Relaxed surfaces of InAlS2 (I4/mcm)

Miller indices refer to the conventional cell with roughly a = 7.8 Å, c = 6.0 Å. A slab's termination, or an adsorbate's site, needn't be the most stable one. Unless it was free, the lattice is the bulk crystal's, which may come from another functional.

A (110) slab (6 Al, 6 In and 12 S atoms), relaxed in r2SCAN+rVV10 with the first 12 atoms held:
24
Lattice="5.9672 0 0 2.9836 5.5207 0 0 0 30.902" pbc="T T F"
S 5.967 2.76 11.64
In 1.492 0 12.691
In 4.475 0 12.691
S 2.984 2.76 13.741
S 5.967 1.051 15.451
Al 1.492 2.76 15.451
Al 4.475 2.76 15.451
S 5.967 4.47 15.451
S 2.984 2.76 17.161
In 1.492 0 18.211
In 4.475 0 18.211
S 5.967 2.76 19.262
In 1.492 0 7.583
S 5.967 2.76 8.211
S 2.932 1.057 9.917
Al 4.493 2.706 9.91
Al 7.441 2.814 9.91
S 3.035 4.464 9.917
S 2.932 1.057 20.985
Al 4.493 2.706 20.992
Al 7.441 2.814 20.992
S 3.035 4.464 20.985
S 5.967 2.76 22.691
In 1.492 0 23.319

A (110) slab (6 Al, 6 In and 12 S atoms), relaxed in r2SCAN+rVV10 with the first 11 atoms held:
24
Lattice="5.9672 0 0 2.9836 5.5207 0 0 0 29.8515" pbc="T T F"
S 5.967 2.76 11.64
In 1.492 0 12.691
In 4.475 0 12.691
S 2.984 2.76 13.741
S 5.967 1.051 15.451
Al 1.492 2.76 15.451
Al 4.475 2.76 15.451
S 5.967 4.47 15.451
S 2.984 2.76 17.161
In 1.492 0 18.211
In 4.475 0 18.211
In 1.492 0 7.298
In 4.475 0 7.298
S 5.967 2.76 8.179
S 2.984 1.054 9.838
S 2.984 4.467 9.838
Al 4.489 2.76 9.936
Al 7.446 2.76 9.936
S 5.967 2.76 18.869
S 2.984 1.047 20.585
S 2.984 4.474 20.585
Al 4.494 2.76 20.673
Al 7.441 2.76 20.673
S 5.967 2.76 22.303
